Relaxed surfaces of Rb6PdGe4Cl24 (C2/m)

Miller indices refer to the conventional cell with roughly a = 11.8 Å, b = 7.0 Å, c = 24.5 Å, beta = 107.4°. A slab's termination, or an adsorbate's site, needn't be the most stable one. Unless it was free, the lattice is the bulk crystal's, which may come from another functional.

A (001) slab (24 Cl, 4 Ge, 1 Pd and 6 Rb atoms), relaxed in r2SCAN+rVV10 with the first 19 atoms held:
35
Lattice="6.8862 0 0 -3.3071 6.0401 0 0 0 36.9485" pbc="T T F"
Rb -2.231 5.402 13.503
Cl -0.415 2.444 13.642
Cl 1.236 5.231 13.642
Pd 1.355 3.278 14.875
Cl 1.473 1.325 16.109
Cl 3.125 4.112 16.109
Rb 4.94 1.153 16.248
Rb 1.73 3.055 18.999
Cl 3.493 0.098 19.097
Cl 6.738 0.088 19.136
Cl 5.171 2.929 19.097
Ge 5.137 1.037 20.472
Cl 3.492 2.011 21.73
Rb -1.652 5.059 21.718
Cl -0.127 1.982 21.8
Cl 1.78 5.199 21.8
Cl 1.9 0.929 24.874
Cl 3.676 3.927 24.874
Cl 0.214 3.954 24.988
Cl 0.921 1.368 7.956
Rb 4.358 1.498 8.037
Cl -0.792 4.55 7.994
Cl 2.822 4.576 7.956
Ge -2.429 5.52 9.268
Cl 2.525 0.412 10.644
Cl 6.168 0.426 10.618
Cl 4.431 3.627 10.644
Rb 0.978 3.501 10.749
Ge 1.956 2.921 25.579
Cl 5.334 0.92 26.407
Cl 2.032 2.876 27.693
Ge 5.422 0.868 28.521
Cl -3.03 5.876 29.121
Cl -1.405 2.838 29.281
Cl 0.415 5.91 29.281

A (001) slab (24 Cl, 4 Ge, 1 Pd and 6 Rb atoms), relaxed in r2SCAN+rVV10:
35
Lattice="6.8862 0 0 -3.3071 6.0401 0 0 0 41.5347" pbc="T T F"
Cl 0.672 3.682 7.878
Ge 0.751 3.635 9.991
Cl 2.489 2.605 10.596
Cl -0.966 2.633 10.706
Cl 0.806 5.623 10.706
Cl 0.931 1.357 13.85
Cl 2.836 4.572 13.85
Rb 4.363 1.495 13.92
Cl -0.781 4.543 13.916
Ge -2.426 5.518 15.176
Cl 6.166 0.427 16.512
Cl 2.524 0.416 16.551
Rb 0.981 3.499 16.648
Cl 4.427 3.627 16.551
Rb -2.23 5.402 19.397
Cl -0.416 2.444 19.535
Cl 1.236 5.231 19.535
Pd 1.355 3.278 20.767
Cl 1.474 1.325 22
Cl 3.125 4.111 22
Rb 4.94 1.153 22.138
Rb 1.728 3.056 24.887
Cl 3.493 0.1 24.984
Cl 6.737 0.089 25.023
Cl 5.169 2.929 24.984
Ge 5.135 1.038 26.359
Cl 3.49 2.012 27.619
Rb -1.654 5.06 27.615
Cl -0.126 1.984 27.685
Cl 1.778 5.198 27.685
Cl 1.903 0.933 30.829
Cl 3.675 3.923 30.829
Cl 0.22 3.95 30.939
Ge 1.958 2.92 31.544
Cl 2.037 2.873 33.656

A (201) slab (72 Cl, 12 Ge, 3 Pd and 18 Rb atoms), relaxed in r2SCAN+rVV10:
105
Lattice="7.0209 0 0 -3.5104 27.1016 0 0 0 31.6664" pbc="T T F"
Cl -1.663 14.593 8.26
Cl 1.663 14.593 8.26
Cl 0 17.412 8.432
Cl 3.511 5.502 8.544
Rb 3.511 17.562 8.555
Cl 1.733 10.618 8.92
Cl 5.289 10.618 8.92
Cl 0 7.653 9.202
Cl -1.895 20.451 9.175
Cl 1.895 20.451 9.175
Ge 0 15.429 9.565
Cl 3.51 1.868 9.668
Ge 0 9.715 9.728
Rb 0 23.068 9.651
Cl -1.649 26.131 9.656
Cl 1.649 26.131 9.656
Rb 0 1.796 9.841
Ge 3.511 5.757 10.643
Pd 3.51 21.211 10.631
Cl 0 13.498 10.86
Rb 3.511 13.489 10.9
Cl -1.632 16.315 11.037
Cl 1.633 16.315 11.037
Ge 0 27.082 10.996
Cl 3.511 7.818 11.118
Cl 1.777 4.865 11.475
Cl 5.244 4.865 11.475
Rb 0 19.21 11.596
Cl 0 9.877 11.83
Cl -1.88 21.981 12.091
Cl 1.88 21.981 12.091
Cl 0 25.185 12.293
Cl 1.882 0.894 12.356
Cl 5.139 0.894 12.356
Rb 3.51 24.947 12.399
Cl 1.873 12.203 13.735
Cl 5.148 12.203 13.735
Rb 0 15.246 13.811
Cl 3.511 15.033 13.871
Cl 0 3.315 14.23
Cl -1.623 18.23 14.376
Cl 1.623 18.23 14.376
Cl 1.778 8.248 14.509
Cl 5.243 8.248 14.509
Cl 3.51 5.292 14.85
Rb 3.51 20.977 14.841
Ge 3.511 13.085 15.077
Cl -1.869 24.004 15.2
Cl 1.869 24.004 15.2
Rb 0 26.83 15.241
Ge 3.51 7.357 15.339
Cl 3.51 26.826 15.28
Pd 0 19 15.833
Ge 0 3.541 16.328
Rb 0 11.17 16.426
Cl 3.511 11.174 16.387
Cl 1.869 13.996 16.466
Cl 5.152 13.996 16.466
Ge 3.51 24.915 16.59
Cl 0 5.606 16.817
Rb 3.51 17.023 16.826
Cl 1.732 2.651 17.158
Cl 5.288 2.651 17.157
Cl -1.623 19.771 17.291
Cl 1.623 19.771 17.291
Cl 3.51 7.584 17.437
Cl 3.51 22.967 17.796
Rb 0 22.754 17.855
Cl -1.873 25.797 17.932
Cl 1.873 25.798 17.932
Cl 1.629 10.004 19.31
Cl 5.392 10.004 19.31
Rb 3.511 13.053 19.267
Cl 0 12.815 19.373
Cl -1.88 16.02 19.575
Cl 1.88 16.02 19.575
Cl 3.51 1.022 19.836
Rb 0 18.791 20.071
Cl 1.733 6.034 20.191
Cl 5.287 6.034 20.191
Cl 0 3.08 20.548
Cl -1.633 21.685 20.63
Cl 1.632 21.685 20.63
Ge 0 10.918 20.671
Cl 0 24.502 20.806
Rb 3.51 24.511 20.766
Ge 0 5.141 21.023
Pd 3.51 16.789 21.035
Rb 3.51 9.102 21.826
Ge 3.51 1.184 21.938
Cl 0 9.03 21.998
Cl 1.649 11.869 22.01
Cl 5.372 11.87 22.01
Rb 0 14.932 22.015
Ge 0 22.571 22.102
Cl 3.51 3.245 22.464
Cl -1.895 17.549 22.491
Cl 1.895 17.549 22.491
Cl 1.778 0.28 22.746
Cl 5.242 0.28 22.747
Cl 0 5.396 23.122
Rb 3.51 20.438 23.111
Cl 0 20.588 23.234
Cl -1.663 23.407 23.407
Cl 1.663 23.407 23.407
